Relaxed structures: AgMg(110) on SrO(110) (rock salt structure)

The metal film is strained to fit the substrate, and the learned potential PET-MAD placed it. DFT then relaxed the substrate's upper half and the film's two nearest planes, with the rest of the film rigid.

The interface (16 Ag, 16 Mg, 15 O and 15 Sr atoms), relaxed in r2SCAN+rVV10:
62
Lattice="3.6347 5.1403 0 -7.2695 5.1403 0 0 0 28.2529" pbc="T T F"
Sr -3.636 5.14 5.5
Sr -0.001 5.14 5.5
Sr 3.634 5.14 5.5
O -0.001 2.57 5.587
O -3.635 7.71 5.587
O 0 7.71 5.587
O -5.453 5.14 7.137
O -1.818 5.14 7.137
O 1.816 5.14 7.137
Sr -1.818 2.57 7.178
Sr 1.817 2.57 7.178
Sr -1.818 7.71 7.178
Sr 0 0 9.046
O -3.635 2.57 9.046
O 0 2.57 9.046
Sr -3.635 5.14 9.046
Sr 0 5.14 9.046
O -3.635 7.71 9.046
Sr -1.818 7.71 10.73
Sr -1.828 2.579 10.944
O -1.817 5.102 10.872
O 1.82 5.139 10.907
O -5.449 5.179 10.872
Sr -5.444 7.702 10.945
Sr -3.632 5.139 12.621
Sr 0 5.227 12.615
O -3.35 7.683 12.594
O -0.282 7.737 12.59
Sr -3.627 10.195 12.615
O -0.005 2.569 12.659
Mg -1.816 7.709 13.988
Mg -0.019 2.568 14.661
Ag -2.815 2.531 15.595
Ag -6.302 5.041 15.629
Ag -0.993 5.234 15.628
Ag -4.486 7.708 15.576
Mg 1.809 5.123 15.733
Mg -3.647 5.12 15.853
Ag -0.846 1.312 17.974
Ag -4.605 3.772 18.038
Mg -1.852 3.833 17.973
Ag 0.838 3.782 17.964
Mg -5.424 6.405 17.977
Mg 0.037 6.387 18.003
Ag -2.674 6.462 18.044
Mg -3.679 8.988 17.995
Ag -2.73 2.548 20.402
Mg -0.004 2.548 20.402
Ag -6.365 5.118 20.402
Mg -3.638 5.118 20.402
Ag -0.912 5.118 20.402
Mg 1.814 5.118 20.402
Ag -4.547 7.688 20.402
Mg -1.821 7.688 20.402
Ag -0.912 1.263 22.727
Ag -4.547 3.833 22.727
Mg -1.821 3.833 22.727
Ag 0.905 3.833 22.727
Mg -5.456 6.403 22.727
Ag -2.73 6.403 22.727
Mg -0.004 6.403 22.727
Mg -3.639 8.973 22.727

The substrate's slab alone (15 O and 15 Sr atoms), relaxed in r2SCAN+rVV10:
30
Lattice="3.6347 5.1403 0 -7.2695 5.1403 0 0 0 28.2529" pbc="T T F"
Sr -3.636 5.14 5.5
Sr -0.001 5.14 5.5
Sr 3.634 5.14 5.5
O -0.001 2.57 5.587
O -3.635 7.71 5.587
O 0 7.71 5.587
O -5.453 5.14 7.137
O -1.818 5.14 7.137
O 1.816 5.14 7.137
Sr -1.818 2.57 7.178
Sr 1.817 2.57 7.178
Sr -1.818 7.71 7.178
Sr 0 0 9.046
O -3.635 2.57 9.046
O 0 2.57 9.046
Sr -3.635 5.14 9.046
Sr 0 5.14 9.046
O -3.635 7.71 9.046
Sr -1.818 2.571 10.914
Sr 1.817 2.571 10.914
Sr -1.818 7.712 10.914
O -5.453 5.141 10.954
O -1.818 5.142 10.954
O 1.817 5.141 10.954
O -3.635 2.572 12.504
O -0.001 2.572 12.504
O -3.635 7.713 12.504
Sr -0.001 0.003 12.591
Sr -3.636 5.143 12.591
Sr -0.001 5.143 12.591

The strained film alone (16 Ag and 16 Mg atoms), relaxed in r2SCAN+rVV10:
32
Lattice="3.6347 5.1403 0 -7.2695 5.1403 0 0 0 28.2529" pbc="T T F"
Mg -0.049 2.446 14.579
Mg -3.684 5.016 14.579
Mg 1.769 5.016 14.579
Mg -1.866 7.586 14.579
Ag -2.775 2.445 14.908
Ag -6.409 5.016 14.908
Ag -0.957 5.016 14.908
Ag -4.592 7.586 14.908
Ag -0.955 1.161 17.048
Ag -4.59 3.731 17.048
Ag 0.862 3.731 17.048
Ag -2.773 6.301 17.048
Mg -1.864 3.731 17.193
Mg -5.499 6.301 17.193
Mg -0.047 6.301 17.193
Mg -3.682 8.872 17.193
Ag -2.771 2.447 19.537
Mg -0.044 2.447 19.537
Ag -6.405 5.017 19.537
Mg -3.679 5.017 19.537
Ag -0.953 5.017 19.537
Mg 1.773 5.017 19.537
Ag -4.588 7.587 19.537
Mg -1.862 7.587 19.537
Ag -0.953 1.162 21.861
Ag -4.588 3.732 21.861
Mg -1.862 3.732 21.861
Ag 0.864 3.732 21.861
Mg -5.497 6.302 21.861
Ag -2.771 6.302 21.861
Mg -0.045 6.302 21.861
Mg -3.679 8.872 21.861
